Relaxed structures: Fm-3m VN(100) on R-3m SrSn2As2(0001)

9 cells of VN(100) on 5 of SrSn2As2(0001), with [001] along [1-210]; the film is strained by +3.2% and −0.7% in the plane and −0.4% along its normal. The learned potential PET-MAD placed the film on the substrate, for up to three pairs of terminations. DFT then relaxed up to 6 Å on each side of the interface, with the rest of the substrate held and the rest of the film rigid, and the same atoms of each slab alone.

The interface (20 As, 54 N, 20 Sn, 10 Sr and 54 V atoms), relaxed in r2SCAN+rVV10:
158
Lattice="4.2298 0 0 -2.1149 18.3154 0 0 0 43.2" pbc="T T F"
Sn -0.001 2.445 7.346
Sn 2.114 6.108 7.346
Sn -0.001 9.771 7.346
Sn 2.114 13.434 7.346
Sn -0.001 17.097 7.346
As 0 0.004 8.733
As 2.115 3.667 8.733
As 0 7.331 8.733
As 2.115 10.994 8.733
As 0 14.657 8.733
Sr 2.114 1.225 10.663
Sr -0.001 4.888 10.663
Sr 2.114 8.551 10.663
Sr -0.001 12.214 10.663
Sr 2.114 15.877 10.663
As 0 2.442 12.636
As 2.115 6.105 12.636
As 0 9.768 12.636
As 2.115 13.431 12.636
As 0 17.094 12.636
Sn 0 0 13.992
Sn 2.115 3.663 13.992
Sn 0 7.326 13.992
Sn 2.115 10.989 13.992
Sn 0 14.652 13.992
Sn 2.115 1.221 16.231
Sn 0 4.884 16.231
Sn 2.115 8.547 16.231
Sn 0 12.21 16.231
Sn 2.115 15.873 16.231
As 0 2.442 17.587
As 2.115 6.105 17.587
As 0 9.768 17.587
As 2.115 13.431 17.587
As 0 17.094 17.587
Sr 2.116 3.648 19.547
Sr 0.002 7.332 19.468
Sr 0.001 14.624 19.527
Sr 4.223 0.023 19.604
Sr 2.112 10.986 19.611
As 0.005 4.944 21.414
As 2.12 8.468 21.418
As 2.117 15.855 21.433
As -0.009 12.217 21.685
As 2.095 1.239 21.802
Sn 2.122 6.112 22.804
Sn 0.014 9.599 22.913
Sn 2.101 13.532 22.929
Sn -0.003 16.923 22.918
Sn -0.013 2.67 22.966
N 0.015 1.605 25.649
N 2.108 3.659 25.641
N -0.009 5.754 25.614
N 2.043 7.86 25.573
N 2.026 11.79 25.643
V 2.158 5.884 25.719
N -0.033 9.849 25.699
N -0.093 17.966 25.68
V -0.107 3.571 25.784
N -0.071 13.862 25.751
N 2.034 15.939 25.76
V 2.203 1.592 25.891
V -0.158 7.831 25.852
V 2.158 9.825 25.877
V -0.185 11.84 25.929
V 2.144 13.75 25.851
V 0.049 16.023 25.87
V 1.948 17.983 25.929
V 2.312 3.752 27.616
V -0.091 5.723 27.598
V 2.298 7.706 27.617
V -0.108 1.813 27.717
N 2.089 5.726 27.706
V 2.209 11.904 27.72
V 0.074 17.88 27.74
N 2.065 1.673 27.764
N 0.118 3.766 27.773
N 0.12 7.718 27.78
V -0.063 9.697 27.762
N 2.092 9.79 27.765
N 0.051 11.784 27.793
V -0.176 13.812 27.829
N 2.003 13.918 27.794
N -0.111 15.869 27.794
V 1.947 15.982 27.841
N -2.079 18.017 27.787
N 2.269 3.759 29.742
N 2.248 7.712 29.735
N -0.06 1.662 29.781
V 1.976 1.83 29.841
N 0.062 5.738 29.781
V 2.121 5.717 29.817
V 1.94 9.658 29.85
N -0.093 9.835 29.801
N 2.021 11.777 29.778
V -0.179 11.955 29.816
V 2.297 13.777 29.803
N 0.104 13.941 29.818
N 2.215 15.85 29.825
V 0.178 15.999 29.808
V 1.949 17.846 29.805
N -0.082 18.015 29.789
V 0.255 3.684 29.881
V 0.23 7.817 29.863
V -0.049 1.67 31.802
N 2.066 1.67 31.802
N -0.049 3.705 31.802
V 2.066 3.705 31.802
V -0.049 5.74 31.802
N 2.066 5.74 31.802
N -0.049 7.775 31.802
V 2.066 7.775 31.802
V -0.049 9.81 31.802
N 2.066 9.81 31.802
N -0.049 11.845 31.802
V 2.066 11.845 31.802
V -0.049 13.88 31.802
N 2.066 13.88 31.802
N -0.049 15.915 31.802
V 2.066 15.915 31.802
V -0.049 17.95 31.802
N 2.066 17.95 31.802
N -0.031 1.667 33.827
N 2.083 3.702 33.827
N -0.031 5.737 33.827
N 2.083 7.772 33.827
N -0.031 9.807 33.827
N 2.083 11.842 33.827
N -0.031 13.877 33.827
N 2.083 15.912 33.827
N -0.031 17.947 33.827
V 2.086 1.666 33.92
V -0.029 3.701 33.92
V 2.086 5.736 33.92
V -0.029 7.771 33.92
V 2.086 9.806 33.92
V -0.029 11.841 33.92
V 2.086 13.876 33.92
V -0.029 15.911 33.92
V 2.086 17.946 33.92
V -0.051 1.67 35.721
V 2.064 3.706 35.721
V -0.051 5.741 35.721
V 2.064 7.776 35.721
V -0.051 9.811 35.721
V 2.064 11.846 35.721
V -0.051 13.881 35.721
V 2.064 15.916 35.721
V -0.051 17.951 35.721
N 2.069 1.67 35.956
N -0.046 3.705 35.956
N 2.069 5.74 35.956
N -0.046 7.775 35.956
N 2.069 9.81 35.956
N -0.046 11.845 35.956
N 2.069 13.881 35.956
N -0.046 15.916 35.956
N 2.069 17.951 35.956

The strained slab of Fm-3m VN(100) alone (54 N and 54 V atoms), relaxed in r2SCAN+rVV10:
108
Lattice="4.2298 0 0 -2.1149 18.3154 0 0 0 24" pbc="T T F"
N 2.053 3.715 6.793
N -0.028 5.748 6.846
N 2.055 7.783 6.794
N -0.042 1.674 6.851
N -0.041 9.822 6.854
N 2.046 11.836 6.87
N -0.066 13.883 6.93
N 2.049 15.928 6.928
N -0.067 17.976 6.871
V 2.111 5.749 7.041
V 2.142 1.702 7.084
V -0.179 3.693 7.093
V -0.177 7.801 7.094
V 2.144 9.797 7.085
V -0.157 11.835 7.13
V 2.147 13.818 7.14
V 0.03 15.992 7.139
V 1.959 17.978 7.13
V 2.339 3.714 8.843
V 2.34 7.784 8.847
V -0.06 5.746 8.941
N 2.11 5.748 8.929
N 2.081 1.677 8.973
V -0.07 1.787 8.963
N 0.154 3.76 9.007
N 0.154 7.733 9.007
V -0.073 9.706 8.965
N 2.08 9.82 8.975
N 0.054 11.777 9.001
V 2.216 11.908 8.961
V -0.175 13.793 9.027
N 1.992 13.935 9.014
N -0.122 15.877 9.014
V 1.94 16.02 9.025
V 0.103 17.903 8.961
N -2.058 18.035 9.002
N 2.245 3.767 10.95
N -0.099 1.659 11.004
N 0.056 5.748 11.013
V 2.104 5.746 11.032
N 2.244 7.728 10.951
N -0.101 9.839 11.004
N 2.005 11.775 10.998
V -0.188 11.941 11.019
V 2.266 13.778 11.025
N 0.074 13.944 11.023
N 2.188 15.868 11.022
V 0.151 16.035 11.027
V 1.928 17.872 11.019
N -0.107 18.039 10.998
V 1.939 1.826 11.058
V 0.222 3.663 11.081
V 0.221 7.836 11.08
V 1.936 9.67 11.058
V -0.04 1.679 13.016
N 2.075 1.679 13.016
N -0.04 3.714 13.016
V 2.075 3.714 13.016
V -0.04 5.749 13.016
N 2.075 5.749 13.016
N -0.04 7.784 13.016
V 2.075 7.784 13.016
V -0.04 9.819 13.016
N 2.075 9.819 13.016
N -0.04 11.854 13.016
V 2.075 11.854 13.016
V -0.04 13.889 13.016
N 2.075 13.889 13.016
N -0.04 15.924 13.016
V 2.075 15.924 13.016
V -0.04 17.959 13.016
N 2.075 17.959 13.016
N -0.023 1.676 15.041
N 2.092 3.711 15.041
N -0.023 5.746 15.041
N 2.092 7.781 15.041
N -0.023 9.816 15.041
N 2.092 11.851 15.041
N -0.023 13.886 15.041
N 2.092 15.921 15.041
N -0.023 17.956 15.041
V 2.094 1.675 15.134
V -0.021 3.71 15.134
V 2.094 5.745 15.134
V -0.021 7.78 15.134
V 2.094 9.815 15.134
V -0.021 11.85 15.134
V 2.094 13.885 15.134
V -0.021 15.92 15.134
V 2.094 17.955 15.134
V -0.043 1.679 16.935
V 2.072 3.715 16.935
V -0.043 5.75 16.935
V 2.072 7.784 16.935
V -0.043 9.82 16.935
V 2.072 11.855 16.935
V -0.043 13.89 16.935
V 2.072 15.925 16.935
V -0.043 17.96 16.935
N 2.078 1.679 17.17
N -0.037 3.714 17.17
N 2.078 5.749 17.17
N -0.037 7.784 17.17
N 2.078 9.819 17.17
N -0.037 11.854 17.17
N 2.078 13.889 17.17
N -0.037 15.925 17.17
N 2.078 17.959 17.17
